Relaxed structures: amorphous As35Ge15Te50

A learned potential made each cell by melting and quenching, and DFT then relaxed it at 0 K.

A cell of the glass, with its volume free (As34Ge15Te49), relaxed in r2SCAN+rVV10:
98
Lattice="14.5211 0 0 0 14.5211 0 0 0 14.5211" pbc="T T T"
Te 12.991 1.881 0.175
As 0.137 12.413 0.247
As 2.022 1.022 0.628
Te 7.55 2.711 0.929
Te 10.591 13.968 0.91
Te 6.086 6.302 1.068
Te 0.618 8.707 1.063
As 0.066 3.653 1.331
Ge 14.395 0.05 1.419
Te 3.271 6.717 1.438
As 5.718 8.997 1.373
Te 10.97 7.814 1.481
Te 3.909 11.84 1.55
Te 8.144 9.935 1.735
As 13.392 6.921 1.915
Te 11.551 11.587 2.098
Te 3.924 0.29 2.252
Te 3.487 3.207 2.853
Te 9.918 1.152 2.973
Te 13.158 4.233 3.527
As 14.096 0.179 3.865
Ge 12.289 1.818 3.941
As 2.719 10.16 3.956
Ge 6.618 3.992 4.125
As 13.726 9.45 4.124
Te 9.34 4.446 4.367
Ge 8.335 9.626 4.465
As 0.61 11.424 4.481
Te 12.248 12.988 4.634
Te 10.354 7.587 4.708
Te 5.991 8.199 4.714
Te 6.428 12.169 4.673
Te 2.006 3.06 5.122
Te 2.498 7.934 5.4
Ge 4.078 11.501 5.582
As 14.478 7.724 5.737
Te 11.65 9.955 5.677
As 6.492 5.91 5.891
Te 2.837 13.769 5.947
Te 6.26 2.076 6.042
Te 11.689 1.585 6.514
Ge 3.983 3.117 6.798
Ge 1.035 11.565 6.925
As 9.59 4.366 7.008
As 11.803 5.497 7.091
As 9.014 13.883 7.171
As 8.461 6.597 7.279
As 6.927 12.504 7.254
As 13.305 3.498 7.35
Te 4.455 5.594 7.553
As 8.36 10.51 7.701
Te 13.937 9.341 7.818
Ge 3.427 10.542 7.88
Te 13.955 13.422 7.923
Ge 4.487 14.45 8.105
As 10.132 12.085 8.488
Te 0.947 5.567 8.567
Te 2.668 1.948 8.788
As 8.586 1.017 9.036
Te 5.236 8.862 9.028
Te 1.509 8.15 9.419
As 11.71 6.001 9.536
As 7.599 6.127 9.577
Te 10.974 8.528 9.645
Te 3.515 12.503 9.814
Te 13.096 2.834 9.907
As 7.266 10.244 9.897
Ge 0.911 13.138 10.04
Ge 3.519 4.242 10.321
As 7.28 13.85 10.321
Te 10.694 0.354 10.537
Te 9.613 4.71 10.493
Ge 8.542 8.193 10.508
Te 5.971 3.002 10.75
As 9.353 12.577 10.8
Ge 14.054 5.17 10.886
Te 14.253 11.067 11.291
Te 0.675 0.584 11.733
Te 4.72 6.579 11.834
Te 2.31 10.112 12.541
Ge 7.207 0.274 12.621
As 5.006 1.408 12.576
Te 1.977 3.872 12.643
As 6.394 4.874 13.028
As 12.971 12.726 12.971
As 0.822 7.95 13.064
Te 8.661 8.03 13.106
Te 9.111 1.971 13.203
As 11.245 7.689 13.313
Te 5.342 9.593 13.282
Te 11.499 4.987 13.399
Ge 2.654 6.29 13.429
As 1.945 13.625 13.534
Te 11.125 11.029 13.673
As 4.993 12.201 13.713
As 5.194 3.159 14.363
As 13.838 5.551 14.425
Te 7.409 12.897 14.387

A cell of the glass, with its volume free (As36Ge15Te51), relaxed in r2SCAN+rVV10:
102
Lattice="14.9626 0 0 0 14.9626 0 0 0 14.9626" pbc="T T T"
Te 14.015 5.414 0.254
Te 14.375 9.66 0.342
As 7.142 9.042 0.539
Te 8.393 14.692 0.536
As 1.242 6.773 0.859
Ge 1.756 10.658 0.937
Te 4.227 1.152 1.022
Te 5.408 12.127 1.076
As 12.298 7.2 1.185
As 12.561 13.976 1.234
Ge 8.584 7.217 1.396
As 11.433 1.258 1.488
Te 2.63 4.655 1.58
As 0.393 1.4 2.127
Te 6.943 5.28 2.069
Te 8.84 3.326 2.358
As 13.195 2.606 2.554
As 14.382 14.198 2.856
Te 7.175 9.902 3.019
Te 11.113 12.647 2.979
As 14.834 8.194 3.334
As 3.836 14.774 3.251
Te 11.66 5.832 3.436
Te 9.682 8.456 3.431
Te 2.174 11.231 3.429
As 4.114 7.42 3.84
As 14.279 5.878 4.02
As 4.734 3.675 4.098
As 2.848 5.301 4.15
Ge 13.031 0.846 4.296
As 0.997 2.507 4.334
Te 6.2 14.393 4.327
Ge 2.049 8.783 4.41
Ge 3.328 1.742 4.746
Te 13.202 9.691 4.722
Te 10.657 14.783 4.703
As 9.053 2.918 5.043
Te 11.512 3.411 5.704
Te 0.892 13.996 5.787
Te 8.162 5.207 5.945
As 14.625 1.383 6.098
Ge 5.81 4.216 6.246
Ge 4.452 7.843 6.275
Ge 4.891 13.954 6.541
Te 14.243 5.958 6.587
Te 6.384 9.592 6.591
As 3.454 11.924 6.674
Ge 12.941 8.207 6.825
As 3.69 1.085 7.145
Te 10.358 8.306 7.13
Te 2.184 8.874 7.106
Te 14.683 11.752 7.306
Te 6.02 2.12 7.746
Te 4.694 5.838 7.914
As 1.838 13.145 8.162
Te 6.603 13.163 8.35
As 5.043 10.994 8.391
Te 9.607 1.372 8.603
Te 12.254 0.435 8.808
Te 14.058 9.29 9.027
Te 0.771 2.141 9.479
Te 12.027 5.81 9.504
As 10.424 7.864 9.716
Te 8.054 4.811 9.837
As 1.82 5.668 9.902
As 11.69 10.018 9.929
As 13.224 2.426 10.205
Te 2.666 8.155 10.202
As 3.827 4.279 10.567
As 9.661 2.929 10.714
Te 14.246 13.192 10.747
Te 4.195 1.15 10.991
As 1.656 0.447 11.265
Te 3.246 11.684 11.271
As 5.306 6.549 11.468
Te 6.156 9.213 11.639
As 7.791 1.685 11.784
Te 6.946 12.884 11.944
Te 10.395 13.523 11.908
Te 12.914 5.963 12.139
Te 0.713 5.018 12.208
Ge 4.523 13.797 12.227
As 7.572 5.656 12.273
Te 8.83 9.372 12.312
Ge 13.264 1.219 12.446
Ge 0.898 11.836 12.387
Te 12.28 10.199 12.502
As 14.823 9.534 12.707
As 12.82 13.795 12.848
Te 3.47 3.928 13.171
Ge 9.415 0.557 13.261
Te 0.646 1.454 13.555
As 2.215 7.438 13.581
Te 7.278 3.404 13.681
As 4.448 6.3 13.796
Te 11.348 2.362 14.004
Ge 7.504 12.451 14.467
Te 10.332 6.307 14.667
As 8.99 10.458 14.71
Ge 3.986 13.84 14.669
Te 1.385 13.076 14.811
Te 3.676 9.276 14.895

A cell of the glass, with its volume free (As34Ge15Te49), relaxed in r2SCAN+rVV10:
98
Lattice="14.6504 0 0 0 14.6504 0 0 0 14.6504" pbc="T T T"
Te 5.873 7.297 0.144
Te 12.185 1.19 0.587
Te 9.564 9.217 0.636
Ge 1.035 6.162 0.712
As 4.11 12.748 0.764
Ge 9.41 3.719 0.999
Ge 12.333 6.072 0.974
Te 6.713 3.665 1.436
Te 2.842 2.097 1.547
Te 14.11 4.222 1.525
Te 1.647 13.317 1.635
As 6.902 0.99 1.708
Ge 10.442 14.296 1.74
Ge 4.543 0.221 2.111
Ge 2.648 9.492 2.059
Ge 8.848 11.293 2.359
Te 0.43 10.893 2.453
As 11.923 7.813 2.703
As 9.439 7.568 2.805
Te 2.133 7.076 2.9
Te 11.394 12.168 2.98
As 10.691 3.439 3.051
Te 4.597 10.563 3.343
Ge 9.828 1.212 3.569
Te 5.862 7.344 3.675
Ge 6.79 4.848 3.93
As 7.446 1.133 4.12
As 2.214 1.863 4.206
Te 0.328 0 4.411
As 4.04 0.211 4.56
Te 9.283 9.434 4.647
As 2.452 12.928 4.567
Te 7.572 13.217 4.632
Te 9.301 4.828 4.817
As 14.311 9.004 4.853
Te 12.687 6.831 5.014
Te 5.166 3.467 5.505
Ge 10.177 12.676 5.516
Te 11.111 0.523 5.678
Ge 7.049 8.462 5.747
As 13.815 2.815 5.9
As 12.557 10.42 5.913
As 0.952 4.544 6.32
Te 1.602 8.683 6.589
Te 5.497 10.398 6.623
Te 4.443 5.621 7.1
Te 13.911 12.222 7.117
Te 11.978 4.188 7.228
Te 3.176 12.838 7.171
Te 8.405 7.13 7.516
As 6.355 14.392 7.638
Te 7.861 1.87 7.781
Ge 1.45 10.997 7.833
Te 0.12 1.198 7.856
As 14.046 5.832 7.861
Te 11.674 8.855 7.869
As 1.963 3.235 8.205
As 8.207 12.855 8.226
As 6.703 5.301 8.372
As 6.918 10.838 8.839
Te 11.511 14.592 9.094
As 12.921 2.138 9.578
Te 11.007 10.911 9.588
As 9.321 1.236 9.885
Te 0.539 4.66 9.915
As 5.838 14.525 10.081
As 1.767 10.793 10.291
Te 11.763 6.147 10.378
Te 5.072 12.042 10.351
As 8.159 13.808 10.535
Ge 6.124 6.148 10.582
Te 4.323 8.031 10.646
Te 0.082 8.805 10.634
Te 0.439 13.027 10.565
As 9.247 4.426 10.989
As 9.156 8.203 11.026
Te 5.005 3.863 11.189
Ge 12.51 9.84 11.463
Te 13.439 1.272 11.974
Te 7.378 2.717 12.115
As 8.055 6.287 12.139
Te 7.654 10.081 12.155
Te 1.592 1.871 12.329
As 11.285 7.848 12.284
Te 10.938 13.068 12.646
As 11.023 4.027 12.728
As 1.283 13.997 12.932
As 3.778 13.53 13.064
Ge 3.844 7.639 13.202
Te 4.464 1.344 13.444
Te 2.789 5.27 13.626
Te 12.79 11.31 13.633
As 9.979 2.009 13.98
Te 2.419 9.645 14.056
Te 13.865 7.59 14.152
As 10.181 5.709 14.418
As 7.023 9.662 14.637
Te 8.882 13.052 14.585

A cell of the glass, with its volume free (As36Ge15Te51), relaxed in r2SCAN+rVV10:
102
Lattice="14.7795 0 0 0 14.7795 0 0 0 14.7795" pbc="T T T"
As 13.008 8.501 0.167
Ge 6.462 4.221 0.401
Te 2.836 12.466 0.395
Te 12.122 0.09 0.703
Ge 11.726 12.171 0.798
Te 7.275 1.674 0.867
Te 9.396 7.407 0.887
As 14.031 11.259 0.883
Te 9.608 3.093 1.208
Te 0.012 3.75 1.287
As 7.876 10.616 1.304
As 14.663 14.693 1.388
Te 3.202 0.215 1.796
As 7.073 8.303 1.868
Ge 2.334 4.954 2.05
Te 14.427 7.319 2.105
Te 5.854 12.129 2.059
Te 3.695 8.382 2.667
Te 9.353 13.712 2.686
As 14.567 12.628 2.841
As 11.236 10.534 2.937
Te 6.214 4.998 3.051
As 3.002 2.776 3.219
As 1.2 9.223 3.207
Ge 8.667 3.973 3.435
As 8.899 11.211 3.482
As 7.207 0.17 3.718
Ge 4.675 10.581 3.806
As 12.405 12.435 4.087
As 5.234 2.622 4.155
Te 10.486 5.659 4.188
As 14.774 1.129 4.428
Ge 2.472 11.553 4.504
Te 8.095 8.24 4.634
Te 12.512 2.431 4.702
Te 0.155 4.938 4.684
Te 8.549 2.034 5.13
As 11.637 9.038 5.073
As 1.607 2.837 5.271
As 2.486 6.219 5.267
As 0.929 8.166 5.469
As 6.237 9.874 5.606
Te 13.648 10.623 5.623
Te 3.142 13.856 5.627
Te 6.629 13.612 6.046
As 4.597 8.16 6.398
Te 0.333 14.187 6.37
Te 11.249 14.235 6.35
As 4.385 2.083 6.504
Te 6.49 5.72 6.492
As 10.169 5.054 6.748
Te 2.526 9.923 6.758
Te 9.99 10.021 6.858
Ge 11.793 3.202 7.143
As 6.446 1.032 7.465
Ge 4.693 4.237 7.673
Te 12.107 6.637 7.709
Te 2.412 5.512 7.812
Ge 11.265 12.086 7.877
Te 10.615 1.269 8.448
As 13.31 4.508 8.66
Ge 5.273 8.454 8.777
Te 7.481 7.018 8.855
As 13.53 11.919 8.871
As 3.259 13.685 9
Te 2.217 1.347 9.108
Te 14.763 8.289 9.23
Te 5.953 10.933 9.163
As 5.605 14.489 9.383
Te 9.406 12.327 9.688
Te 5.536 3.987 10.125
Te 9.441 4.187 10.112
As 12.948 9.936 10.252
Ge 4.486 1.65 10.393
Te 3.615 7.536 10.617
As 1.681 10.919 10.737
As 11.987 4.062 10.791
Te 13.333 13.752 10.757
Te 8.849 8.662 11.297
Ge 14.298 6.859 11.366
As 11.875 6.458 11.522
Te 2.965 13.058 11.605
Ge 10.923 13.138 11.621
Te 1.232 4.976 11.825
Te 6.586 10.282 11.785
As 3.386 9.7 12.086
As 14.349 10.945 12.079
Te 9.634 0.446 12.471
Te 8.343 4.516 12.673
Te 5.166 0.792 12.772
Te 1.096 1.271 12.953
Te 11.95 1.842 13.041
As 14.621 8.665 13.06
Ge 8.136 7.091 13.337
Te 10.815 11.149 13.306
As 14.539 3.471 13.479
Te 12.147 6.006 14.11
Te 5.782 7.74 14.161
Te 2.154 8.618 14.161
Ge 3.272 1.645 14.343
As 0.378 13.028 14.339
Te 3.763 4.239 14.56

A cell of the glass, with its volume free (As34Ge15Te49), relaxed in r2SCAN+rVV10:
98
Lattice="14.5876 0 0 0 14.5876 0 0 0 14.5876" pbc="T T T"
As 9.022 4.972 0.028
Te 5.117 13.791 0.162
Te 13.408 1.249 0.306
As 8.321 10.721 0.331
Te 13.233 11.598 0.442
Te 1.128 4.816 0.536
As 6.287 7.812 0.502
As 11.287 8.239 0.641
Ge 1.058 12.318 0.936
Te 7.653 0.026 0.985
As 4.696 11.305 0.963
As 3.842 7.822 1.126
Te 12.319 4.019 1.334
As 10.513 6.1 1.614
Te 4.415 2.474 1.876
As 1.326 14.561 1.896
As 8.203 3.657 1.977
Te 0.327 8.523 1.983
Te 10.327 12.777 2.153
As 1.985 10.516 2.401
Ge 2.714 4.345 2.53
Te 7.743 9.34 2.562
Te 10.365 2.327 2.764
Ge 12.772 12.393 2.904
As 3.848 6.452 3.204
Te 5.94 11.332 3.297
As 3.029 13.479 3.464
Te 8.209 5.739 3.603
As 14.153 14.384 3.639
Te 7.887 0.82 3.757
Ge 1.673 7.423 3.962
Te 4.171 1.115 4.26
As 9.019 13.071 4.412
Te 1.427 3.301 4.515
Ge 0.962 11.032 4.607
Te 12.897 10.404 4.713
Ge 0.406 5.6 5.13
Te 6.064 4.695 5.21
Te 12.376 5.557 5.195
As 1.271 13.408 5.244
Te 11.132 14.054 5.718
Te 6.646 8.724 5.859
Te 2.218 9.143 5.889
Te 9.248 9.761 5.914
Te 9.438 1.942 6.574
Te 5.267 13.427 6.595
Ge 11.769 11.723 6.928
As 7.804 3.98 7.001
Te 13.853 1.786 7.447
Te 0.796 5.628 7.731
As 12.725 5.762 7.817
Te 9.159 6.07 7.829
Te 12.416 8.385 7.915
As 5.625 11.257 8.044
Te 3.279 2.517 8.051
Ge 6.998 7.549 8.129
As 13.853 12.546 8.079
As 9.808 10.525 8.384
Ge 4.098 0.091 8.555
As 7.616 0.965 8.568
As 8.672 12.741 8.607
Te 4.689 6.472 8.681
As 12.537 14.559 8.779
Te 3.212 10.714 8.941
As 6.688 3.22 9.062
As 1.098 1.74 9.344
Te 1.862 13.74 9.436
As 10.595 3.19 9.725
Te 14.412 8.889 9.809
Te 7.803 9.035 10.056
As 6.814 12.043 10.122
Ge 9.359 1.127 10.341
As 8.474 4.26 10.474
Te 13.644 11.446 10.482
As 10.211 13.397 10.509
Te 5.744 14.485 10.601
Ge 4.545 7.853 10.965
Te 4.098 3.504 11.405
Ge 4.304 10.452 11.396
Te 13.087 0.187 11.45
Te 10.816 6.555 11.515
Te 14.023 4.326 11.792
Te 2.211 6.88 11.847
Ge 11.439 4.05 11.898
Te 8.113 2.301 12.375
Te 11.053 10.113 12.355
Te 6.343 6.52 12.491
Te 2.658 1.498 12.59
Ge 0.031 1.964 12.711
Te 2.034 9.801 12.747
Te 9.07 12.814 12.768
As 12.488 7.877 13.034
Te 2.263 12.653 13.265
As 5.053 4.534 13.636
As 9.332 8.756 13.813
As 10.465 3.026 13.954
As 6.141 10.042 13.957
Ge 3.167 6.03 14.12

A cell of the glass, with its volume free (As36Ge15Te51), relaxed in r2SCAN+rVV10:
102
Lattice="14.7493 0 0 0 14.7493 0 0 0 14.7493" pbc="T T T"
As 9.099 9.927 0.121
Ge 13.131 5.013 0.211
As 6.865 12.534 0.32
As 2.15 1.647 0.426
Te 3.588 14.036 0.382
As 7.036 6.924 0.518
Te 3.746 9.582 0.868
Te 8.968 1.726 1.011
As 6.351 1.207 1.176
Te 13.093 2.538 1.236
Te 9.918 13.831 1.35
Ge 6.074 8.838 1.821
Te 5.251 3.544 1.94
Te 9.253 7.151 1.915
As 7.605 10.774 1.916
Te 12.441 6.778 2.087
Te 14.296 12.565 2.346
As 9.068 4.489 2.408
As 13.023 10.226 2.451
Te 1.214 4.774 2.604
Te 1.06 8.762 2.662
Te 3.699 6.351 3.369
Te 10.612 10.91 3.467
Ge 6.372 0.768 3.644
As 14.568 6.698 3.688
Te 2.6 13.437 3.767
Te 7.752 13.36 4.108
As 10.814 3.983 4.18
As 7.372 4.632 4.241
As 9.829 1.677 4.287
Te 5.995 8.002 4.318
As 3.949 11.188 4.32
Te 0.073 1.454 4.689
Ge 4.043 4.149 4.857
Ge 1.934 9.845 4.912
Te 4.208 0.473 5.142
As 7.594 2.341 5.098
Te 10.346 8.712 5.126
Te 12.09 14.042 5.082
Ge 1.525 3.585 5.254
Te 14.241 11.003 5.561
Te 9.345 5.266 5.969
As 10.379 0.635 6.543
Te 14.168 4.969 6.616
As 8.139 14.122 6.605
As 0.974 14.602 6.614
Te 2.38 8.151 6.774
Te 4.737 11.58 6.762
Ge 5.039 8.904 6.893
As 8.442 11.681 7.046
Te 5.06 5.147 7.107
As 13.543 8.933 7.059
As 13.671 13.207 7.094
Te 12.805 2.662 7.548
As 11.154 9.408 7.605
As 10.843 11.885 7.642
As 5.602 2.633 7.698
As 2.085 2.941 7.82
Te 7.967 7.633 8.507
As 1.241 5.116 8.615
As 0.721 1.129 8.769
Te 7.712 3.069 9.194
Te 11.53 6.37 9.155
Te 1.172 11.777 9.191
Te 3.217 0.037 9.342
Ge 14.559 9.523 9.271
Ge 6.657 14.109 9.397
As 3.888 2.594 9.526
Te 7.411 11.505 9.487
Te 9.243 0.127 9.666
Ge 12.522 4.035 9.825
Te 5.705 8.293 9.935
As 10.466 12.536 10.056
Te 12.574 14.209 10.228
Ge 9.154 6.198 10.503
Te 1.457 7.908 10.528
As 0.102 4.291 10.634
Te 4.473 5.839 10.635
Te 12.572 10.125 10.853
Ge 14.099 12.254 11.084
Ge 6.145 2.495 11.267
As 14.312 6.504 11.691
Te 11.303 2.78 11.8
Te 3.841 11.612 11.887
Te 6.523 14.602 12.143
Te 9.718 8.238 12.228
As 3.882 14.323 12.442
Te 3.292 2.522 12.988
Te 7.458 3.899 13.058
Te 11.156 5.187 13.202
As 8.247 11.626 13.212
As 0.491 12.499 13.282
Te 4.158 6.542 13.35
Te 10.25 13.325 13.39
As 7.486 8.636 13.523
Te 0.444 9.959 13.856
Te 14.57 1.412 13.954
Te 0.718 5.802 14.02
Ge 5.124 4.184 14.135
Ge 4.778 11.491 14.241
As 12.68 10.311 14.697
As 13.158 12.781 14.67
